Relaxed structures from a DFT study of the reaction NH3(g) + H* → NH2* + H2(g) (exchange with a surface group; the molecule's H atom bonds to the surface group's H atom, and the rest of the molecule stays on the surface) at a surface Ga atom on otherwise clean GaN(10-10)

They can include metastable forms and reference structures, such as a clean host or a free molecule. Learned potentials proposed many of the starting structures, and made any amorphous part.

A slab (Ga48H21N49), relaxed in r2SCAN+rVV10 with the first 48 atoms held:
118
Lattice="12.7076 0 0 0 10.3482 0 0 0 22.5" pbc="T T F"
H 0 4.658 6
H 3.177 4.658 6
H 6.354 4.658 6
H 9.531 4.658 6
H 0 9.832 6
H 3.177 9.832 6
H 6.354 9.832 6
H 9.531 9.832 6
H 0 2.281 6.529
H 3.177 2.281 6.529
H 6.354 2.281 6.529
H 9.531 2.281 6.529
H 0 7.455 6.529
H 3.177 7.455 6.529
H 6.354 7.455 6.529
H 9.531 7.455 6.529
Ga 0 0 7.483
Ga 3.177 0 7.483
Ga 6.354 0 7.483
Ga 9.531 0 7.483
N 0 1.949 7.483
N 3.177 1.949 7.483
N 6.354 1.949 7.483
N 9.531 1.949 7.483
Ga 0 5.174 7.483
Ga 3.177 5.174 7.483
Ga 6.354 5.174 7.483
Ga 9.531 5.174 7.483
N 0 7.123 7.483
N 3.177 7.123 7.483
N 6.354 7.123 7.483
N 9.531 7.123 7.483
Ga 1.589 2.587 8.4
Ga 4.765 2.587 8.4
Ga 7.942 2.587 8.4
Ga 11.119 2.587 8.4
N 1.589 4.536 8.4
N 4.765 4.536 8.4
N 7.942 4.536 8.4
N 11.119 4.536 8.4
Ga 1.589 7.761 8.4
Ga 4.765 7.761 8.4
Ga 7.942 7.761 8.4
Ga 11.119 7.761 8.4
N 1.589 9.71 8.4
N 4.765 9.71 8.4
N 7.942 9.71 8.4
N 11.119 9.71 8.4
N 1.599 1.931 10.224
N 4.772 1.926 10.214
N 7.933 1.931 10.22
N 11.112 1.929 10.224
Ga 1.587 5.127 10.243
Ga 4.769 5.135 10.233
Ga 7.944 5.124 10.243
N 1.589 7.094 10.221
N 4.764 7.099 10.22
N 7.942 7.092 10.218
N 11.12 7.095 10.22
Ga 1.588 10.316 10.245
Ga 4.766 10.317 10.241
Ga 7.943 10.322 10.237
Ga 11.118 10.315 10.244
Ga 11.115 5.127 10.251
Ga 0.002 2.583 11.102
Ga 3.206 2.568 11.138
Ga 9.509 2.584 11.132
Ga -0.001 7.761 11.104
Ga 3.175 7.772 11.096
Ga 6.357 7.764 11.094
Ga 9.531 7.755 11.103
Ga 6.345 2.571 11.161
N 0.002 4.522 11.169
N 3.189 4.516 11.159
N 6.343 4.519 11.158
N 9.526 4.524 11.171
N 3.177 9.702 11.162
N 6.36 9.695 11.155
N 9.527 9.692 11.16
N 12.706 9.697 11.165
N 0.005 1.907 12.996
N 3.199 1.929 13
N 6.341 1.936 12.99
N 9.52 1.913 12.998
Ga 3.143 5.127 13.018
Ga 6.415 5.11 13.023
N 0 7.079 12.998
N 3.177 7.073 12.991
N 6.357 7.07 12.988
N 9.527 7.077 12.997
Ga 6.352 10.344 13.049
Ga 9.506 5.115 13.101
Ga 12.703 5.129 13.094
Ga -0.001 10.31 13.089
Ga 3.174 10.333 13.085
Ga 9.538 10.32 13.06
Ga 1.603 2.718 13.624
Ga 11.113 2.722 13.612
Ga 1.59 7.905 13.626
Ga 4.77 7.916 13.589
Ga 7.94 7.901 13.624
Ga 11.116 7.901 13.628
Ga 7.924 2.659 13.845
N 1.597 4.516 13.898
N 4.768 4.5 13.854
N 7.931 4.512 13.927
N 11.114 4.513 13.897
N 1.591 9.693 13.892
N 4.774 9.695 13.867
N 7.94 9.698 13.905
N 11.113 9.693 13.898
Ga 4.777 2.528 13.997
H 4.768 4.818 14.823
H 7.928 0.646 15.309
H 4.809 2.145 15.512
N 7.86 1.644 15.612
H 6.961 1.779 16.07
H 8.597 1.859 16.274

A slab (Ga48H21N49), relaxed in r2SCAN+rVV10 with the first 48 atoms held:
118
Lattice="12.7076 0 0 0 10.3482 0 0 0 22.5" pbc="T T F"
H 0 4.658 6
H 3.177 4.658 6
H 6.354 4.658 6
H 9.531 4.658 6
H 0 9.832 6
H 3.177 9.832 6
H 6.354 9.832 6
H 9.531 9.832 6
H 0 2.281 6.529
H 3.177 2.281 6.529
H 6.354 2.281 6.529
H 9.531 2.281 6.529
H 0 7.455 6.529
H 3.177 7.455 6.529
H 6.354 7.455 6.529
H 9.531 7.455 6.529
Ga 0 0 7.483
Ga 3.177 0 7.483
Ga 6.354 0 7.483
Ga 9.531 0 7.483
N 0 1.949 7.483
N 3.177 1.949 7.483
N 6.354 1.949 7.483
N 9.531 1.949 7.483
Ga 0 5.174 7.483
Ga 3.177 5.174 7.483
Ga 6.354 5.174 7.483
Ga 9.531 5.174 7.483
N 0 7.123 7.483
N 3.177 7.123 7.483
N 6.354 7.123 7.483
N 9.531 7.123 7.483
Ga 1.589 2.587 8.4
Ga 4.765 2.587 8.4
Ga 7.942 2.587 8.4
Ga 11.119 2.587 8.4
N 1.589 4.536 8.4
N 4.765 4.536 8.4
N 7.942 4.536 8.4
N 11.119 4.536 8.4
Ga 1.589 7.761 8.4
Ga 4.765 7.761 8.4
Ga 7.942 7.761 8.4
Ga 11.119 7.761 8.4
N 1.589 9.71 8.4
N 4.765 9.71 8.4
N 7.942 9.71 8.4
N 11.119 9.71 8.4
N 1.597 1.931 10.22
N 4.759 1.926 10.214
N 7.932 1.931 10.224
N 11.127 1.929 10.224
Ga 1.587 5.124 10.243
Ga 4.762 5.135 10.233
Ga 7.944 5.127 10.243
N 1.589 7.092 10.218
N 4.767 7.099 10.22
N 7.942 7.094 10.221
N 11.119 7.095 10.22
Ga 1.587 10.322 10.238
Ga 4.765 10.317 10.241
Ga 7.943 10.316 10.245
Ga 11.12 10.315 10.244
Ga 11.123 5.127 10.251
Ga 0.022 2.584 11.132
Ga 6.325 2.568 11.138
Ga 9.529 2.583 11.102
Ga 0 7.755 11.103
Ga 3.174 7.764 11.094
Ga 6.356 7.772 11.096
Ga 9.532 7.761 11.104
Ga 3.186 2.572 11.161
N 0.005 4.524 11.171
N 3.188 4.52 11.158
N 6.341 4.516 11.159
N 9.528 4.522 11.169
N 0.004 9.692 11.16
N 3.171 9.695 11.155
N 6.354 9.702 11.162
N 9.532 9.697 11.165
N 0.011 1.913 12.999
N 3.19 1.936 12.989
N 6.332 1.929 13
N 9.526 1.907 12.995
Ga 3.116 5.111 13.023
Ga 6.388 5.127 13.018
N 0.004 7.077 12.997
N 3.174 7.07 12.988
N 6.353 7.073 12.991
N 9.531 7.079 12.998
Ga 3.179 10.344 13.049
Ga 0.025 5.115 13.101
Ga 9.535 5.129 13.095
Ga 6.357 10.333 13.085
Ga 9.532 10.31 13.089
Ga 12.701 10.319 13.06
Ga 7.928 2.718 13.623
Ga 11.126 2.723 13.612
Ga 1.591 7.901 13.624
Ga 4.761 7.917 13.589
Ga 7.941 7.905 13.626
Ga 11.123 7.901 13.628
Ga 1.607 2.659 13.844
N 1.6 4.513 13.927
N 4.763 4.499 13.854
N 7.934 4.516 13.898
N 11.124 4.513 13.897
N 1.591 9.698 13.905
N 4.757 9.695 13.866
N 7.94 9.693 13.892
N 11.126 9.693 13.898
Ga 4.754 2.527 13.996
H 4.762 4.817 14.823
H 1.602 0.648 15.312
H 4.721 2.144 15.511
N 1.676 1.646 15.612
H 2.58 1.777 16.061
H 0.947 1.868 16.28

A slab (Ga48H21N49), relaxed in r2SCAN+rVV10 with the first 48 atoms held:
118
Lattice="12.7076 0 0 0 10.3482 0 0 0 22.5" pbc="T T F"
H 0 4.658 6
H 3.177 4.658 6
H 6.354 4.658 6
H 9.531 4.658 6
H 0 9.832 6
H 3.177 9.832 6
H 6.354 9.832 6
H 9.531 9.832 6
H 0 2.281 6.529
H 3.177 2.281 6.529
H 6.354 2.281 6.529
H 9.531 2.281 6.529
H 0 7.455 6.529
H 3.177 7.455 6.529
H 6.354 7.455 6.529
H 9.531 7.455 6.529
Ga 0 0 7.483
Ga 3.177 0 7.483
Ga 6.354 0 7.483
Ga 9.531 0 7.483
N 0 1.949 7.483
N 3.177 1.949 7.483
N 6.354 1.949 7.483
N 9.531 1.949 7.483
Ga 0 5.174 7.483
Ga 3.177 5.174 7.483
Ga 6.354 5.174 7.483
Ga 9.531 5.174 7.483
N 0 7.123 7.483
N 3.177 7.123 7.483
N 6.354 7.123 7.483
N 9.531 7.123 7.483
Ga 1.589 2.587 8.4
Ga 4.765 2.587 8.4
Ga 7.942 2.587 8.4
Ga 11.119 2.587 8.4
N 1.589 4.536 8.4
N 4.765 4.536 8.4
N 7.942 4.536 8.4
N 11.119 4.536 8.4
Ga 1.589 7.761 8.4
Ga 4.765 7.761 8.4
Ga 7.942 7.761 8.4
Ga 11.119 7.761 8.4
N 1.589 9.71 8.4
N 4.765 9.71 8.4
N 7.942 9.71 8.4
N 11.119 9.71 8.4
N 1.597 1.93 10.223
N 4.766 1.921 10.212
N 7.934 1.931 10.222
N 11.119 1.927 10.224
Ga 1.588 5.133 10.242
Ga 4.765 5.141 10.231
Ga 7.942 5.134 10.242
N 1.594 7.097 10.221
N 4.765 7.099 10.218
N 7.937 7.096 10.221
N 11.119 7.096 10.219
Ga 1.591 10.313 10.245
Ga 4.766 10.308 10.244
Ga 7.94 10.313 10.244
Ga 11.119 10.309 10.247
Ga 11.119 5.131 10.25
Ga 0.007 2.585 11.105
Ga 3.201 2.568 11.14
Ga 6.329 2.568 11.139
Ga 9.524 2.584 11.106
Ga 0.002 7.761 11.098
Ga 3.187 7.769 11.117
Ga 6.344 7.769 11.118
Ga 9.529 7.761 11.099
N 0.004 4.522 11.171
N 3.188 4.516 11.157
N 6.342 4.516 11.157
N 9.526 4.522 11.172
N 0 9.697 11.164
N 3.175 9.699 11.157
N 6.357 9.699 11.157
N 9.53 9.697 11.164
N 0.003 1.911 13.001
N 3.198 1.927 12.994
N 6.332 1.927 12.994
N 9.528 1.911 13.001
Ga 3.137 5.137 13.011
Ga 6.394 5.136 13.011
N 3.181 7.076 12.989
N 6.35 7.076 12.991
N 9.533 7.078 12.992
N 12.704 7.079 12.991
Ga 0.002 5.132 13.097
Ga 9.528 5.132 13.097
Ga 0.003 10.312 13.088
Ga 3.194 10.322 13.077
Ga 6.338 10.322 13.078
Ga 9.527 10.311 13.088
Ga 1.609 2.716 13.624
Ga 7.922 2.717 13.623
Ga 11.12 2.729 13.63
Ga 1.591 7.908 13.6
Ga 7.939 7.909 13.601
Ga 11.119 7.908 13.622
N 4.766 4.494 13.846
Ga 4.766 7.865 13.766
N 1.601 4.516 13.911
N 7.93 4.517 13.911
N 11.119 4.519 13.905
N 1.596 9.693 13.89
N 4.766 9.695 13.875
N 7.935 9.694 13.891
N 11.119 9.696 13.896
Ga 4.765 2.516 14.016
H 4.766 4.789 14.821
H 4.767 2.158 15.526
N 4.758 7.329 15.793
H 3.939 6.815 16.107
H 5.585 6.836 16.12
H 4.742 8.252 16.225

A slab (Ga48H19N49), relaxed in r2SCAN+rVV10 with the first 48 atoms held:
116
Lattice="12.7076 0 0 0 10.3482 0 0 0 22.5" pbc="T T F"
H 0 4.658 6
H 3.177 4.658 6
H 6.354 4.658 6
H 9.531 4.658 6
H 0 9.832 6
H 3.177 9.832 6
H 6.354 9.832 6
H 9.531 9.832 6
H 0 2.281 6.529
H 3.177 2.281 6.529
H 6.354 2.281 6.529
H 9.531 2.281 6.529
H 0 7.455 6.529
H 3.177 7.455 6.529
H 6.354 7.455 6.529
H 9.531 7.455 6.529
Ga 0 0 7.483
Ga 3.177 0 7.483
Ga 6.354 0 7.483
Ga 9.531 0 7.483
N 0 1.949 7.483
N 3.177 1.949 7.483
N 6.354 1.949 7.483
N 9.531 1.949 7.483
Ga 0 5.174 7.483
Ga 3.177 5.174 7.483
Ga 6.354 5.174 7.483
Ga 9.531 5.174 7.483
N 0 7.123 7.483
N 3.177 7.123 7.483
N 6.354 7.123 7.483
N 9.531 7.123 7.483
Ga 1.589 2.587 8.4
Ga 4.765 2.587 8.4
Ga 7.942 2.587 8.4
Ga 11.119 2.587 8.4
N 1.589 4.536 8.4
N 4.765 4.536 8.4
N 7.942 4.536 8.4
N 11.119 4.536 8.4
Ga 1.589 7.761 8.4
Ga 4.765 7.761 8.4
Ga 7.942 7.761 8.4
Ga 11.119 7.761 8.4
N 1.589 9.71 8.4
N 4.765 9.71 8.4
N 7.942 9.71 8.4
N 11.119 9.71 8.4
N 1.601 1.935 10.245
N 4.752 1.922 10.196
N 7.958 1.923 10.195
N 11.104 1.933 10.246
Ga 1.586 5.124 10.248
Ga 4.762 5.14 10.229
Ga 7.954 5.13 10.24
N 1.591 7.094 10.224
N 4.755 7.098 10.217
N 7.95 7.091 10.217
N 11.118 7.094 10.223
Ga 1.586 10.317 10.25
Ga 4.764 10.314 10.236
Ga 7.951 10.314 10.238
Ga 11.112 5.123 10.256
Ga 11.114 10.316 10.252
Ga 6.357 2.581 11.06
Ga 12.703 2.584 11.124
N 6.342 4.528 11.138
Ga 3.174 7.775 11.103
Ga 6.357 7.752 11.083
Ga 9.532 7.763 11.114
Ga 12.704 7.76 11.107
N 6.356 9.673 11.123
Ga 3.213 2.568 11.16
Ga 9.494 2.577 11.175
N 0.004 4.522 11.174
N 3.192 4.514 11.173
N 9.524 4.516 11.177
N 0 9.697 11.168
N 3.178 9.708 11.172
N 9.528 9.701 11.177
N 6.36 1.894 12.802
N -0.001 1.913 13.022
Ga 3.144 5.129 13.031
Ga 6.42 5.127 13.001
N 0 7.077 13.001
N 3.186 7.077 13.004
N 6.347 7.074 12.98
N 9.524 7.066 13.001
Ga 6.37 10.323 13.001
N 3.242 1.935 13.084
N 9.458 1.923 13.09
Ga 9.501 5.102 13.109
Ga 12.698 5.126 13.1
Ga 3.182 10.331 13.098
Ga 9.518 10.328 13.114
Ga 12.702 10.311 13.095
Ga 1.586 7.906 13.629
Ga 4.776 7.935 13.599
Ga 7.94 7.899 13.625
Ga 11.11 7.896 13.63
Ga 1.606 2.716 13.657
Ga 11.085 2.714 13.662
Ga 4.929 2.54 13.891
Ga 7.778 2.655 13.888
N 1.598 4.518 13.906
N 4.777 4.485 13.865
N 7.916 4.51 13.915
N 11.112 4.511 13.902
N 1.594 9.695 13.895
N 4.79 9.719 13.879
N 7.919 9.689 13.891
N 11.114 9.686 13.897
H 4.805 4.807 14.832
N 6.272 2.247 15.374
H 6.276 1.274 15.68
H 6.26 2.822 16.212
